Relaxed point defects in Na2TiCl6 (R-3)

Each is one defect in a periodic cell, named by the atoms that it adds and removes. Nearby atoms may have rearranged, and its site needn't be the most stable one. Unless it was free, the lattice is the bulk crystal's, which may come from another functional.

S in place of one Cl atom (Cl35Na12STi6, charge +1), relaxed in r2SCAN+rVV10:
54
Lattice="6.6675 -7.6989 -5.5647 -3.3337 9.6236 -5.5647 6.6675 7.6989 5.5647" pbc="T T T"
S 5.458 3.076 -7.591
Cl 5.084 -1.627 -7.085
Cl 6.375 1.438 -6.792
Cl 1.95 4.237 -6.832
Cl 2.674 7.862 -6.73
Na 6.558 -3.768 -6.446
Na 3.167 1.907 -6.029
Na 0.023 7.794 -5.98
Cl 6.08 5.875 -5.766
Ti 6.614 3.636 -5.664
Ti 0.032 3.958 -5.505
Ti 3.4 9.656 -5.279
Na 3.387 5.761 -4.862
Cl 7.343 -5.588 -4.526
Cl 4.565 -3.377 -4.302
Cl 8.096 -2.081 -4.316
Cl 4.076 -0.095 -4.3
Cl 4.795 3.375 -4.234
Cl -2.082 8.366 -4.155
Cl 1.183 2.412 -4.146
Cl 7.861 2.41 -4.083
Cl 0.755 5.737 -4.125
Cl 1.401 9.526 -4.128
Cl 8.198 9.554 -4.12
Cl 4.156 11.468 -4.061
Cl 4.467 8.212 -3.935
Na 6.624 0.03 -3.305
Na 10.061 -1.914 -2.154
Cl 12.066 1.46 -1.486
Cl 2.6 4.104 -1.506
Cl 1.861 0.25 -1.436
Cl 5.336 5.974 -1.356
Cl 8.738 7.304 -1.403
Cl 2.338 7.405 -1.406
Cl 9.168 3.998 -1.329
Cl 5.951 9.88 -1.269
Cl 5.501 13.175 -1.255
Cl 8.609 0.217 -1.208
Cl 5.603 1.572 -1.249
Cl 2.604 15.505 -1.192
Cl 1.979 11.873 -1.104
Na 6.684 3.873 -0.213
Ti 3.353 5.815 -0.156
Na 3.409 9.702 -0.187
Ti 13.28 0.104 -0.026
Ti 9.991 5.796 -0.047
Na 3.272 1.945 0.177
Na 10.048 1.979 0.416
Na 6.746 7.757 0.478
Na 3.468 13.644 0.712
Cl 4.384 4.187 1.333
Cl 8.125 5.58 1.397
Cl 4.16 7.509 1.352
Cl 4.817 11.393 1.471

S in place of one Cl atom (Cl35Na12STi6, atomic moments summing to 0.6 μB), loosely relaxed in r2SCAN+rVV10:
54
Lattice="6.6675 -7.6989 -5.5647 -3.3337 9.6236 -5.5647 6.6675 7.6989 5.5647" pbc="T T T"
Cl 4.152 3.674 -9.769
Cl 5.263 -1.729 -6.901
Cl 6.027 1.952 -6.917
Cl 1.864 4.071 -6.943
S 5.461 5.276 -6.864
Na 3.416 1.967 -6.003
Na 6.678 -3.847 -5.871
Na -0.029 7.709 -5.931
Ti 6.811 3.828 -5.682
Na 6.68 7.625 -5.743
Ti 3.345 -1.906 -5.559
Na 3.139 5.9 -5.213
Na 6.691 -0.031 -5.145
Cl 4.733 3.864 -4.423
Cl 4.459 -3.464 -4.189
Cl 8.125 -2.166 -4.181
Cl 4.114 -0.134 -4.212
Cl 1.141 2.301 -4.249
Cl 7.78 2.255 -4.16
Cl 7.633 5.523 -4.212
Cl 0.688 5.607 -4.199
Cl -2.197 8.086 -4.204
Cl 4.423 8.061 -4.193
Cl 1.43 9.435 -4.245
Cl 8.103 9.463 -4.187
Cl 4.163 11.367 -4.219
Cl 1.97 11.763 -1.481
Cl 5.856 -1.711 -1.402
Cl 1.902 0.2 -1.379
Cl 5.593 1.595 -1.377
Cl 12.231 1.577 -1.362
Cl 2.554 4.009 -1.378
Cl 5.269 5.924 -1.356
Cl 8.899 7.344 -1.37
Cl 5.833 9.784 -1.371
Cl 5.527 13.099 -1.391
Cl 8.618 0.133 -1.347
Cl 9.222 4.038 -1.343
Cl 2.221 7.292 -1.345
Na 6.703 3.855 -0.278
Na 3.299 9.577 -0.266
Ti 0.002 0.007 0.001
Ti 6.69 0.014 -0.026
Ti 3.355 5.748 -0.002
Ti 6.638 11.527 -0.021
Na 3.346 1.912 0.276
Na 10.024 1.938 0.294
Na 6.684 7.701 0.295
Na 3.41 13.498 0.316
Cl 4.727 11.324 1.344
Cl 4.453 4.172 1.375
Cl 8.095 5.608 1.369
Cl 4.155 7.486 1.364
Cl 5.855 5.96 4.221

Ca in place of one Na atom (CaCl36Na11Ti6, charge +1), loosely relaxed in r2SCAN+rVV10:
54
Lattice="6.6675 -7.6989 -5.5647 -3.3337 9.6236 -5.5647 6.6675 7.6989 5.5647" pbc="T T T"
Cl 4.131 3.66 -9.764
Cl 5.231 -1.735 -6.924
Cl 5.876 2.066 -6.938
Cl 1.946 4.053 -6.939
Cl 5.552 5.384 -6.929
Na 6.694 -3.873 -5.895
Ca 3.335 1.92 -5.894
Na 6.656 7.734 -5.923
Na 0.025 7.737 -5.846
Ti 6.722 3.886 -5.571
Na 6.723 -0.043 -5.219
Na 3.345 5.841 -5.22
Cl 4.456 -3.472 -4.197
Cl 8.086 -2.158 -4.2
Cl 4.146 -0.144 -4.218
Cl 1.141 2.258 -4.217
Cl 7.767 2.299 -4.211
Cl 4.72 3.652 -4.218
Cl 0.799 5.561 -4.2
Cl 7.433 5.599 -4.194
Cl -2.209 8.052 -4.204
Cl 4.479 8.093 -4.207
Cl 1.441 9.447 -4.188
Cl 8.096 9.424 -4.208
Cl 4.14 11.392 -4.208
Cl 5.873 -1.743 -1.359
Cl 1.912 0.184 -1.366
Cl 8.568 0.213 -1.383
Cl 5.544 1.565 -1.366
Cl 12.216 1.559 -1.366
Cl 2.55 4.008 -1.371
Cl 9.191 4.048 -1.388
Cl 5.245 5.957 -1.356
Cl 2.201 7.305 -1.374
Cl 8.859 7.352 -1.38
Cl 5.897 9.81 -1.362
Cl 1.914 11.722 -1.374
Cl 5.582 13.118 -1.379
Na 3.328 9.566 -0.35
Na 6.636 3.838 -0.297
Ti 0.006 -0.003 -0.012
Ti 6.671 0.017 -0.005
Ti 10.008 5.707 -0.005
Ti 3.326 5.753 0
Ti 6.614 11.574 -0.006
Na 3.337 1.918 0.314
Na 10.001 1.894 0.305
Na 6.612 7.668 0.343
Na 3.333 13.495 0.315
Cl 4.448 4.21 1.372
Cl 8.116 5.598 1.356
Cl 4.095 7.521 1.362
Cl 4.759 11.337 1.356
Cl 5.876 5.939 4.2

Ca in place of one Na atom (CaCl36Na11Ti6, charge -1), loosely relaxed in r2SCAN+rVV10:
54
Lattice="6.6675 -7.6989 -5.5647 -3.3337 9.6236 -5.5647 6.6675 7.6989 5.5647" pbc="T T T"
Cl 4.145 3.675 -9.767
Cl 5.244 -1.737 -6.92
Cl 5.804 2.056 -6.934
Cl 1.96 4.012 -6.925
Cl 5.536 5.419 -6.918
Na 6.668 -3.854 -5.863
Na 6.659 7.712 -5.873
Ca 3.324 1.922 -5.792
Na -0.002 7.706 -5.827
Ti 6.692 3.878 -5.563
Na 6.698 -0.034 -5.258
Na 3.327 5.838 -5.255
Cl 4.448 -3.513 -4.184
Cl 8.062 -2.125 -4.195
Cl 4.169 -0.145 -4.171
Cl 1.11 2.221 -4.182
Cl 7.746 2.265 -4.203
Cl 4.685 3.69 -4.17
Cl 0.818 5.578 -4.19
Cl 7.475 5.608 -4.195
Cl -2.235 8.028 -4.199
Cl 4.463 8.06 -4.197
Cl 1.41 9.452 -4.195
Cl 8.067 9.455 -4.208
Cl 4.16 11.388 -4.197
Cl 5.84 -1.746 -1.36
Cl 1.931 0.164 -1.361
Cl 8.586 0.185 -1.369
Cl 5.55 1.596 -1.357
Cl 12.221 1.592 -1.368
Cl 2.513 4.005 -1.364
Cl 9.162 4.03 -1.383
Cl 5.258 5.936 -1.36
Cl 2.207 7.344 -1.368
Cl 8.861 7.403 -1.367
Cl 5.854 9.794 -1.357
Cl 1.915 11.703 -1.373
Cl 5.559 13.141 -1.385
Na 6.655 3.844 -0.263
Na 3.318 9.601 -0.295
Ti 6.667 0.014 0.002
Ti 10 5.718 0.005
Ti 3.323 5.758 0.004
Ti 6.597 11.571 0.01
Na 3.332 1.918 0.297
Na 10.001 1.919 0.278
Na 6.607 7.672 0.304
Na 3.325 13.493 0.264
Cl 4.441 4.183 1.374
Cl 8.081 5.623 1.366
Cl 4.116 7.526 1.371
Cl 4.705 11.376 1.374
Cl 5.841 5.946 4.187
Ti 6.664 7.696 5.554
